Relaxed structures from a DFT study of these cases:
- an O vacancy with added H near the interface of amorphous Al2O3 on amorphous InGa3Zn2O8
- an O vacancy near the interface of amorphous Al2O3 on amorphous InGa3Zn2O8

They can include metastable forms and reference structures, such as a clean host or a free molecule. Learned potentials proposed many of the starting structures, and made any amorphous part.

A periodic cell (Al52Ga30HIn10O157Zn20, charge +1), relaxed in r2SCAN:
270
Lattice="11 0 0 0 11 0 0 0 25.3497" pbc="T T T"
Ga 8.363 3.885 0.227
O 7.867 9.379 0.238
O 0.29 9.912 0.285
In 2.521 3.911 0.436
Zn 7.556 0.329 0.688
Zn 3.613 0.672 0.67
O 5.617 7.211 0.778
Ga 9.595 9.091 0.918
Ga 5.545 5.235 0.963
Ga 3.44 7.354 1.022
O 8.96 5.444 1.147
O 5.803 3.186 1.216
O 3.689 5.478 1.176
In 10.982 6.188 1.208
O 1.517 7.732 1.203
O 8.99 2.794 1.606
O 3.005 2.287 1.667
Zn 10.937 2.88 1.678
O 3.323 10.095 1.729
O 0.39 0.998 1.763
Zn 1.466 9.72 1.888
O 9.014 10.545 2.144
O 6.295 0.342 2.172
O 0.808 4.477 2.305
O 9.879 7.783 2.309
Ga 6.048 2.08 2.623
O 6.017 5.49 2.807
Zn 8.319 6.377 2.755
O 3.937 7.821 2.823
Ga 10.317 0.387 3.147
O 7.287 7.976 3.128
Zn 8.711 3.603 3.286
Ga 5.643 7.269 3.314
Ga 2.834 1.986 3.441
In 7.326 10.001 3.445
Ga 3.885 9.849 3.452
O 0.412 9.837 3.601
O 4.653 2.518 3.868
Zn 4.785 4.552 3.908
O 0.997 6.732 3.905
Ga 10.745 8.077 3.914
O 7.268 2.413 3.984
Ga 1.306 4.821 4.049
O 2.886 0.324 4.135
O 10 1.841 4.284
O 8.758 5.196 4.279
Zn 2.826 7.151 4.402
O 5.461 9.808 4.395
O 1.776 2.948 4.554
O 3.14 5.214 4.722
O 8.646 10.664 4.962
O 3.038 8.915 5.123
Zn 1.643 10.3 5.132
O 5.252 7.231 5.189
Ga 8.307 1.495 5.268
Ga 5.496 2.415 5.568
O 5.889 4.242 5.625
O 10.059 7.999 5.588
Zn 10.701 2.936 5.816
O 0.554 4.699 5.792
Ga 4.77 8.885 5.966
O 6.66 1.154 6.216
In 7.858 4.902 6.157
Zn 4.878 5.881 6.434
O 8.787 2.869 6.501
In 2.466 3.857 6.499
Zn 10.768 6.342 6.467
O 4.02 2.382 6.722
In 9.133 9.518 6.674
O 0.588 10.275 6.705
O 4.691 10.338 7.13
O 7.108 9.029 7.168
O 0.925 2.514 7.427
O 9.223 5.751 7.413
O 1.353 7.041 7.389
Ga 6.521 10.774 7.516
Zn 1.441 0.663 7.673
O 6.422 5.813 7.731
O 3.702 5.06 7.78
Ga 0.883 8.732 7.773
O 4.338 7.879 7.894
O 8.565 0.184 8.071
Ga 4.366 1.712 8.394
In 7.694 2.518 8.522
O 10.136 8.855 8.454
Zn 2.836 6.724 8.611
Ga 5.406 4.505 8.725
In 6.353 7.725 8.728
Ga 3.932 9.618 8.749
O 3.025 0.581 8.805
O 6.013 1.024 8.829
O 2.096 9.257 9.009
Ga 0.276 2.773 9.18
Zn 9.248 5.325 9.229
O 9.564 3.37 9.526
O 0.136 0.888 9.613
O 4.427 3.103 9.628
Ga 9.429 0.038 9.743
O 5.567 9.509 9.747
O 1.588 3.93 9.806
O 7.979 7.08 9.942
Ga 9.609 7.979 9.974
O 5.227 5.828 10.145
O 10.498 6.421 10.301
Zn 1.814 10.964 10.275
Zn 6.237 0.176 10.643
O 8.133 1.129 10.566
H 6.08 5.801 10.603
O 2.562 6.858 10.71
Ga 3.037 3.236 10.8
O 9.701 9.57 10.979
In 0.964 5.367 11.274
O 3.001 9.851 11.307
O 2.339 1.662 11.451
In 9.14 2.647 11.688
Ga 4.213 6.373 11.779
Zn 7.85 6.378 11.861
Ga 2.234 8.363 11.94
O 3.385 4.603 12.042
O 5.246 1.066 12.065
O 10.97 3.584 12.07
O 8.136 4.511 12.101
O 5.952 6.995 12.293
Zn 3.609 0.214 12.536
O 10.229 1.064 12.798
Ga 1.011 1.51 12.783
Ga 9.81 9.174 12.838
O 8.418 7.926 12.937
O 0.592 8.327 12.91
O 3.422 7.506 13.088
O 0.737 5.657 13.325
Ga 6.14 1.903 13.398
O 1.908 0.021 13.499
Ga 6.617 8.297 13.491
O 7.987 2.162 13.604
O 5.938 3.721 13.625
O 6.518 10.092 13.749
Zn 4.051 4.133 13.775
Al 7.792 4.118 13.81
Al 0.156 4.079 13.863
O 1.366 2.772 14.011
Al 0.724 7.109 14.265
O 9.704 10.05 14.44
Ga 9.415 0.971 14.58
O 9.509 4.061 14.559
O 7.473 5.653 14.741
Al 3.721 7.543 14.913
O 4.171 5.728 15.015
O 5.495 1.402 15.113
O 5.753 7.641 15.073
O 3.391 9.357 15.121
Al 2.015 10.497 15.155
O 2.061 6.867 15.338
O 10.317 7.317 15.265
Al 6.453 10.881 15.303
O 3.282 3.455 15.52
Al 5.86 5.814 15.603
Al 8.766 6.521 15.694
O 10.54 1.938 15.848
Al 1.492 2.53 15.802
O 0.812 4.315 15.809
O 8.05 0.408 15.891
Al 2.508 5.165 15.855
Al 9.963 9.017 15.947
O 2.315 0.978 16.045
O 0.692 9.672 16.038
O 8.285 8.241 16.084
Al 4.793 2.73 16.174
Al 9.83 3.6 16.361
O 5.842 4.152 16.451
O 5.763 9.829 16.511
Al 6.621 8.243 16.729
Al 4.098 9.406 16.767
O 8.137 2.901 16.939
O 9.019 5.218 16.897
O 4.07 7.676 16.991
O 6.711 6.401 17.155
Al 7.356 4.452 17.352
Al 8.024 1.241 17.468
O 2.624 5.319 17.6
O 4.37 1.982 17.671
O 2.937 10.233 17.671
O 1.605 2.608 17.755
Al 1.185 9.654 17.777
Al 2.743 1.063 17.923
Al 2.912 6.994 18.143
O 10.255 9.152 18.101
O 10.384 3.507 18.178
O 1.463 7.988 18.238
O 6.6 0.646 18.323
Al 1.27 4.362 18.372
O 9.431 0.852 18.47
Al 10.989 1.843 18.535
O 6.914 8.566 18.457
O 0.965 0.254 18.576
O 0.197 5.759 18.591
Al 7.321 6.863 18.924
Al 9.537 5.088 18.953
Al 10.822 7.467 18.961
O 7.586 4.812 19.07
O 9.068 6.896 19.072
Al 5.207 1.592 19.218
Al 9.534 10.286 19.342
Al 6.455 10.093 19.384
O 4.798 9.382 19.64
O 3.462 0.977 19.679
O 3.537 6.819 19.764
O 6.043 2.942 20.134
O 1.977 4.266 20.076
O 6.038 6.468 20.088
O 0.553 1.938 20.243
O 8.041 10.108 20.222
Al 1.072 0.186 20.474
Al 6.223 4.729 20.533
O 5.788 0.491 20.621
Al 4.985 7.86 20.63
O 2.185 9.769 20.591
O 9.862 4.728 20.672
O 0.257 7.528 20.682
Al 3.862 10.505 20.674
Al 3.025 5.524 20.827
O 10.523 10.361 20.769
Al 1.397 3.051 21.255
O 4.453 4.636 21.404
Al 6.652 1.841 21.485
Al 0.118 5.853 21.538
Al 1.808 8.176 21.533
O 6.327 8.616 21.608
O 1.875 6.275 21.926
O 3.674 8.204 21.886
Al 7.695 9.591 21.888
O 8.335 2.366 21.965
O 7.267 4.903 22.036
Al 8.954 4.231 22.145
O 1.095 0.44 22.271
O 2.774 2.473 22.266
O 0.49 4.001 22.392
O 4.003 10.943 22.485
Al 10.713 10.202 22.589
Al 4.215 3.422 22.677
O 9.184 9.075 22.716
O 7.193 0.122 22.848
O 5.706 2.484 22.849
O 9.854 6.047 22.774
Al 2.572 0.841 23.046
O 0.91 8.86 23.039
Al 8.535 1.385 23.457
Al 6.655 5.782 23.458
O 5.081 6.405 23.479
Al 9.319 7.492 23.549
Al 4.288 7.926 23.49
Al 5.466 10.813 23.524
O 10.031 0.493 23.881
O 9.324 3.766 23.94
Al 0.09 3.977 24.068
O 7.654 7.128 24.06
O 5.459 9.156 24.156
O 4.111 3.508 24.44
O 2.163 0.56 24.701
O 2.965 8.034 24.653
Al 5.762 2.611 24.773
O 6.696 4.59 24.839
Al 1.142 8.41 24.781
O 5.186 0.876 24.902
O 7.59 1.936 24.866
O 0.984 5.178 24.983
O 10.35 7.719 24.983
O 0.567 2.609 25.085
Al 6.646 8.207 25.085
Al 0.454 0.765 25.231

A periodic cell (Al52Ga30HIn10O157Zn20, charge +3), relaxed in HSE06:
270
Lattice="11 0 0 0 11 0 0 0 25.3497" pbc="T T T"
Ga 8.422 3.809 0.143
In 2.579 3.832 0.343
O 7.832 9.35 0.295
O 0.361 9.88 0.31
Zn 7.222 0.25 0.537
Zn 3.661 0.641 0.708
O 5.618 7.134 0.716
Ga 5.684 5.22 0.944
Ga 9.615 9.098 0.906
Ga 3.528 7.283 1.042
O 8.993 5.388 1.054
O 5.862 3.186 1.204
In 0.003 6.164 1.168
O 1.588 7.664 1.227
O 3.76 5.329 1.318
O 9.106 2.727 1.494
Zn 0.046 2.886 1.601
O 0.47 1.002 1.733
O 3.07 2.32 1.729
Zn 1.548 9.62 1.895
O 3.389 10.108 1.854
O 9.091 10.438 2.214
O 6.348 0.418 2.274
O 9.925 7.753 2.286
O 0.768 4.509 2.362
Zn 8.357 6.386 2.6
Ga 6.094 2.166 2.671
O 4.019 7.719 2.845
O 6.014 5.439 2.853
Ga 10.405 0.355 3.073
Zn 8.833 3.52 3.136
O 7.313 7.917 3.124
Zn 4.26 4.617 3.203
In 7.374 9.95 3.394
Ga 2.859 2.005 3.504
Ga 5.7 7.201 3.461
O 0.484 9.816 3.612
Ga 3.973 9.912 3.565
O 4.676 2.706 3.884
Ga 10.7 8.105 3.921
O 7.302 2.561 4.043
O 9.011 5.156 4.038
O 0.965 6.773 4.017
Ga 1.178 4.885 4.102
O 2.983 0.387 4.255
O 9.995 1.75 4.255
Zn 2.786 7.226 4.33
O 5.559 9.731 4.439
O 1.746 2.983 4.582
O 3.149 5.251 4.707
O 8.504 10.628 5.045
O 3.141 8.923 5.129
Zn 1.704 10.277 5.149
Ga 8.302 1.462 5.232
O 5.404 7.205 5.329
Ga 5.552 2.623 5.553
O 9.979 8.014 5.585
Zn 10.827 2.785 5.738
O 0.483 4.701 5.848
In 8.17 4.79 5.82
O 6.151 4.339 6.021
Zn 4.692 5.684 6.112
Ga 4.864 8.862 6.073
O 6.66 1.305 6.25
O 8.871 2.814 6.487
In 2.392 3.873 6.527
Zn 10.724 6.388 6.543
O 4.074 2.581 6.731
In 8.934 9.415 6.688
O 0.593 10.319 6.675
O 4.632 10.475 7.073
O 9 5.858 7.302
O 6.934 9.079 7.304
O 0.928 2.534 7.45
H 6.476 4.234 7.51
O 1.265 7.114 7.471
Ga 6.418 10.879 7.496
Zn 1.376 0.662 7.745
O 3.656 5.195 7.696
Ga 0.782 8.816 7.776
O 4.319 8.045 7.914
O 8.529 0.196 8.09
Ga 4.348 1.848 8.384
In 7.938 2.281 8.426
O 6.635 4.154 8.501
O 10.028 8.925 8.454
Zn 2.797 6.914 8.684
Ga 3.832 9.83 8.685
O 3.035 0.689 8.814
O 6.051 1.258 8.784
Ga 4.906 4.712 9.049
O 2.026 9.4 8.959
Zn 8.995 5.346 9.124
In 6.09 7.952 9.114
Ga 0.216 2.824 9.189
O 9.471 3.406 9.395
O 0.095 0.926 9.575
O 4.234 3.156 9.704
Ga 9.437 0.004 9.765
O 1.492 3.977 9.844
O 7.826 7.133 9.848
O 5.421 9.811 9.765
O 4.939 6.257 9.964
Ga 9.475 7.996 9.956
O 10.287 6.398 10.195
Zn 1.808 0.036 10.322
O 8.156 1.194 10.516
Zn 6.206 0.409 10.656
O 2.339 6.902 10.729
Ga 2.86 3.264 10.93
O 9.631 9.559 10.981
In 0.759 5.459 11.245
O 2.918 9.845 11.329
O 2.239 1.654 11.493
Ga 4.184 6.436 11.734
In 9.098 2.655 11.758
Zn 7.619 6.33 11.788
O 10.881 3.647 12.037
O 3.457 4.642 12.02
Ga 2.15 8.367 11.982
O 5.194 1.125 12.121
O 8.07 4.501 12.101
O 5.881 7.118 12.25
Zn 3.63 0.123 12.591
O 10.207 1.069 12.812
Ga 0.996 1.416 12.885
O 8.346 7.91 12.869
O 0.514 8.303 12.925
Ga 9.745 9.118 12.866
O 3.38 7.511 13.077
O 0.704 5.655 13.309
Ga 6.115 1.915 13.471
Ga 6.596 8.322 13.516
O 7.966 2.145 13.606
O 1.921 10.969 13.558
O 5.942 3.728 13.687
Al 7.773 4.138 13.83
Zn 4.072 4.187 13.781
O 6.478 10.116 13.782
Al 0.124 4.078 13.851
O 1.336 2.778 13.992
Al 0.688 7.085 14.281
O 9.68 10.04 14.439
Ga 9.385 0.963 14.602
O 9.486 4.047 14.556
O 7.46 5.662 14.762
Al 3.703 7.535 14.913
O 4.167 5.739 15.032
O 5.752 7.644 15.086
O 3.394 9.34 15.137
O 5.479 1.405 15.161
Al 2.021 10.476 15.228
O 2.043 6.853 15.327
O 10.283 7.309 15.269
Al 6.435 10.883 15.347
O 3.269 3.462 15.51
Al 5.851 5.823 15.636
Al 8.735 6.524 15.738
O 10.528 1.936 15.834
Al 1.476 2.539 15.8
O 0.797 4.311 15.8
O 8.039 0.407 15.91
Al 2.493 5.161 15.86
Al 9.953 9.01 15.94
O 2.301 0.992 16.052
O 8.281 8.255 16.103
O 0.669 9.66 16.064
Al 4.772 2.749 16.203
Al 9.828 3.591 16.365
O 5.83 4.164 16.488
O 5.755 9.819 16.545
Al 6.622 8.245 16.753
Al 4.095 9.378 16.788
O 8.137 2.894 16.948
O 9.024 5.204 16.909
O 4.065 7.652 16.998
O 6.738 6.406 17.165
Al 7.363 4.441 17.36
Al 8.03 1.238 17.488
O 2.614 5.311 17.599
O 2.911 10.225 17.643
O 4.358 1.982 17.691
O 1.596 2.601 17.762
Al 1.163 9.633 17.806
Al 2.736 1.057 17.927
O 10.387 3.498 18.187
Al 2.914 6.977 18.154
O 10.273 9.136 18.151
O 6.607 0.638 18.341
O 1.471 7.973 18.267
Al 1.277 4.349 18.381
O 9.441 0.846 18.484
O 6.922 8.552 18.48
O 0.968 0.243 18.598
Al 10.997 1.838 18.555
O 0.212 5.741 18.633
Al 7.34 6.855 18.936
Al 9.55 5.073 18.962
Al 10.831 7.452 18.992
O 7.591 4.799 19.078
O 9.082 6.873 19.086
Al 5.21 1.57 19.222
Al 6.471 10.083 19.4
Al 9.557 10.286 19.362
O 4.811 9.371 19.643
O 3.475 0.946 19.683
O 3.575 6.802 19.761
O 6.054 2.923 20.136
O 2.029 4.245 20.063
O 6.075 6.462 20.119
O 8.061 10.092 20.231
O 0.578 1.924 20.261
Al 1.086 0.173 20.489
Al 6.252 4.713 20.518
O 5.81 0.473 20.636
Al 5.009 7.851 20.63
O 2.192 9.751 20.607
O 9.88 4.705 20.687
O 0.261 7.509 20.714
Al 3.866 10.476 20.673
Al 3.062 5.509 20.819
O 10.535 10.361 20.798
Al 1.458 3.035 21.235
O 4.486 4.616 21.406
Al 6.68 1.824 21.459
Al 0.155 5.821 21.54
Al 1.828 8.148 21.533
O 6.332 8.63 21.63
O 8.359 2.317 21.947
O 1.913 6.263 21.911
O 3.694 8.191 21.888
Al 7.733 9.563 21.889
O 7.301 4.858 22.026
Al 8.97 4.157 22.115
O 1.121 0.412 22.297
O 2.813 2.441 22.266
O 0.581 4.007 22.367
O 4.027 10.921 22.489
Al 4.26 3.378 22.641
Al 10.748 10.168 22.599
O 9.219 9.042 22.727
O 5.73 2.419 22.845
O 9.933 5.997 22.827
O 7.245 0.073 22.88
Al 2.603 0.815 23.043
O 0.951 8.831 23.062
Al 6.698 5.765 23.422
Al 8.583 1.355 23.45
O 5.131 6.395 23.468
Al 9.374 7.459 23.543
Al 4.314 7.9 23.479
Al 5.504 10.775 23.473
O 10.075 0.46 23.904
O 9.397 3.673 23.884
Al 0.146 3.975 24.022
O 7.699 7.105 24.045
O 5.468 9.137 24.168
O 4.171 3.469 24.418
O 2.247 0.547 24.72
Al 5.823 2.597 24.737
O 3.017 7.962 24.686
O 7.611 1.94 24.833
O 6.747 4.559 24.799
Al 1.192 8.376 24.79
O 5.3 0.804 24.942
O 0.675 2.597 25.036
O 1.047 5.131 25.002
O 10.383 7.715 24.997
Al 6.659 8.161 25.045
Al 0.515 0.732 25.207

A periodic cell (Al52Ga30HIn10O157Zn20, charge +3), relaxed in HSE06:
270
Lattice="11 0 0 0 11 0 0 0 25.3497" pbc="T T T"
Ga 8.434 3.837 0.165
O 7.851 9.366 0.307
O 0.408 9.929 0.325
In 2.565 3.811 0.353
Zn 7.221 0.259 0.543
Zn 3.68 0.653 0.729
O 5.665 7.155 0.78
Ga 5.671 5.205 0.922
O 9.065 5.464 0.926
Ga 9.653 9.151 0.89
Ga 3.527 7.289 1.034
In 0.062 6.201 1.148
O 5.856 3.181 1.204
O 1.619 7.703 1.238
O 3.76 5.343 1.298
O 9.018 2.861 1.626
O 3.086 2.318 1.745
Zn 10.962 2.93 1.657
O 0.452 1.055 1.755
Zn 1.562 9.655 1.93
O 3.412 10.124 1.889
O 9.969 7.805 2.247
O 9.129 10.48 2.209
O 6.355 0.422 2.287
O 0.763 4.548 2.368
Zn 8.418 6.439 2.441
Ga 6.111 2.176 2.68
O 6.02 5.422 2.828
O 4.026 7.716 2.844
Ga 10.412 0.408 3.119
O 7.372 7.922 3.099
Zn 4.26 4.621 3.194
Zn 8.752 3.603 3.331
Ga 5.733 7.217 3.301
In 7.432 9.969 3.377
Ga 2.905 2.014 3.529
Ga 4.026 9.927 3.594
O 0.498 9.84 3.651
O 4.695 2.742 3.885
Ga 10.672 8.132 3.914
O 8.861 5.343 4.037
O 0.94 6.802 4.032
O 7.254 2.543 4.118
Ga 1.198 4.9 4.105
O 9.98 1.839 4.244
O 3.032 0.389 4.288
Zn 2.748 7.273 4.302
O 5.631 9.658 4.411
O 1.805 3.033 4.567
O 3.167 5.327 4.679
O 8.555 10.643 5.03
O 3.27 8.889 5.152
Zn 1.787 10.236 5.173
Ga 8.322 1.464 5.303
O 5.754 7.078 5.301
Ga 5.657 2.702 5.541
O 9.797 7.953 5.5
In 7.643 5.852 5.563
Zn 10.7 2.899 5.826
O 0.485 4.712 5.837
O 6.141 4.444 6.03
Zn 4.605 5.727 6.073
Ga 5.074 8.835 6.086
O 6.66 1.314 6.299
In 2.39 3.835 6.519
Zn 10.627 6.348 6.507
O 8.98 2.561 6.644
O 4.122 2.614 6.701
In 8.917 9.423 6.681
O 0.606 10.262 6.651
O 4.655 10.478 7.039
O 8.838 5.955 7.205
O 6.866 9.037 7.177
O 1.21 7.069 7.41
O 0.938 2.549 7.463
H 6.58 4.316 7.495
Ga 6.426 10.875 7.544
Zn 1.289 0.668 7.706
O 3.607 5.207 7.671
O 4.361 7.988 7.824
Ga 0.781 8.772 7.765
O 8.41 0.054 8.152
Ga 4.316 1.82 8.329
In 7.911 2.275 8.408
O 10.025 8.873 8.407
O 6.656 4.199 8.497
Zn 2.752 6.898 8.647
Ga 3.821 9.809 8.589
O 2.989 0.652 8.74
O 6.014 1.274 8.811
O 2.067 9.29 8.935
Ga 4.887 4.69 8.986
Zn 8.861 5.325 9.002
In 6.029 7.911 9.15
Ga 0.176 2.826 9.177
O 9.44 3.423 9.406
O 0.054 0.9 9.533
O 4.187 3.145 9.646
O 5.403 9.806 9.7
O 1.457 3.972 9.842
O 7.783 7.125 9.826
Ga 9.391 10.992 9.788
O 4.885 6.224 9.941
Ga 9.448 7.957 9.901
O 10.225 6.34 10.102
Zn 1.812 0.032 10.278
O 8.129 1.198 10.511
Zn 6.156 0.419 10.643
O 2.294 6.877 10.708
Ga 2.84 3.263 10.902
O 9.61 9.517 10.945
In 0.686 5.447 11.206
O 2.878 9.843 11.323
O 2.216 1.646 11.461
In 9.068 2.668 11.734
Ga 4.151 6.407 11.717
Zn 7.593 6.319 11.773
Ga 2.126 8.345 11.947
O 10.856 3.632 12.031
O 3.462 4.615 12.009
O 5.163 1.109 12.128
O 8.039 4.5 12.106
O 5.85 7.131 12.204
Zn 3.589 0.117 12.589
O 10.185 1.071 12.782
Ga 9.723 9.093 12.824
Ga 0.972 1.419 12.859
O 8.317 7.894 12.852
O 0.49 8.286 12.894
O 3.353 7.495 13.055
O 0.687 5.641 13.275
Ga 6.097 1.903 13.469
Ga 6.569 8.317 13.494
O 7.949 2.137 13.599
O 1.885 10.973 13.558
O 5.924 3.714 13.698
Al 0.11 4.069 13.837
Al 7.754 4.13 13.833
Zn 4.053 4.171 13.777
O 6.467 10.11 13.778
O 1.328 2.772 13.977
Al 0.676 7.066 14.245
O 9.66 10.037 14.383
O 9.471 4.047 14.549
Ga 9.368 0.969 14.574
O 7.441 5.655 14.762
Al 3.68 7.525 14.895
O 4.151 5.732 15.024
O 5.738 7.639 15.07
O 3.361 9.33 15.124
O 5.474 1.398 15.166
O 10.261 7.302 15.221
Al 1.988 10.472 15.227
O 2.02 6.842 15.306
Al 6.43 10.877 15.344
O 3.258 3.454 15.509
Al 5.834 5.821 15.637
Al 8.723 6.515 15.725
O 10.515 1.933 15.815
Al 1.464 2.533 15.789
O 0.782 4.305 15.785
O 8.041 0.393 15.904
Al 2.477 5.155 15.853
Al 9.932 9.007 15.857
O 2.284 0.984 16.052
O 8.278 8.254 16.096
O 0.626 9.663 16.072
Al 4.764 2.746 16.203
Al 9.824 3.591 16.358
O 5.819 4.165 16.495
O 5.738 9.814 16.536
Al 6.614 8.246 16.745
Al 4.074 9.372 16.769
O 8.133 2.889 16.94
O 9.019 5.205 16.902
O 4.055 7.646 16.983
O 6.732 6.411 17.161
Al 7.361 4.437 17.358
Al 8.036 1.232 17.482
O 2.603 5.311 17.592
O 2.894 10.214 17.636
O 4.35 1.977 17.691
O 1.588 2.603 17.758
Al 1.135 9.626 17.82
Al 2.724 1.049 17.926
O 10.378 3.5 18.188
Al 2.913 6.974 18.151
O 10.295 9.137 18.235
O 6.609 0.64 18.339
O 1.471 7.964 18.267
Al 1.282 4.348 18.394
O 9.44 0.848 18.492
O 6.923 8.559 18.471
O 0.972 0.25 18.606
Al 10.996 1.843 18.563
O 0.216 5.737 18.666
Al 7.343 6.861 18.929
Al 9.55 5.071 18.975
Al 10.83 7.458 19.014
O 7.59 4.794 19.077
O 9.081 6.867 19.089
Al 5.206 1.574 19.224
Al 6.475 10.09 19.393
Al 9.561 10.298 19.393
O 3.471 0.943 19.686
O 4.821 9.374 19.654
O 3.589 6.799 19.752
O 6.048 2.926 20.148
O 2.051 4.242 20.068
O 6.089 6.469 20.123
O 8.056 10.089 20.243
O 0.586 1.939 20.265
Al 1.098 0.187 20.498
Al 6.26 4.718 20.522
O 5.806 0.476 20.638
Al 5.019 7.854 20.632
O 2.196 9.755 20.617
O 9.872 4.715 20.708
O 0.255 7.516 20.738
Al 3.873 10.48 20.68
Al 3.073 5.516 20.82
O 10.534 10.402 20.828
Al 1.474 3.039 21.245
O 4.503 4.643 21.428
Al 6.678 1.82 21.468
Al 1.831 8.156 21.542
Al 0.162 5.822 21.555
O 6.333 8.624 21.661
O 8.36 2.316 21.946
O 1.921 6.269 21.908
O 3.705 8.18 21.891
Al 7.738 9.565 21.904
O 7.309 4.866 22.036
Al 8.963 4.132 22.118
O 1.141 0.438 22.306
O 2.837 2.456 22.27
O 0.593 4.009 22.374
O 4.036 10.921 22.503
Al 10.762 10.197 22.617
Al 4.276 3.398 22.657
O 9.233 9.055 22.738
O 7.252 0.086 22.886
O 5.742 2.428 22.859
O 9.98 5.996 22.878
Al 2.623 0.837 23.054
O 0.977 8.865 23.066
Al 6.722 5.78 23.433
Al 8.6 1.381 23.466
O 5.155 6.412 23.54
Al 4.338 7.917 23.481
Al 5.517 10.78 23.483
Al 9.403 7.472 23.557
O 10.091 0.482 23.922
O 9.393 3.655 23.885
Al 0.137 4.029 24.027
O 7.722 7.122 24.05
O 5.486 9.147 24.188
O 4.182 3.479 24.433
O 2.261 0.62 24.737
Al 5.833 2.596 24.75
O 3.039 7.992 24.687
O 6.764 4.569 24.808
Al 1.22 8.426 24.793
O 7.632 1.946 24.859
O 5.314 0.806 24.951
O 1.092 5.164 24.987
O 10.424 7.772 24.989
O 0.641 2.652 25.079
Al 6.682 8.169 25.057
Al 0.529 0.786 25.236
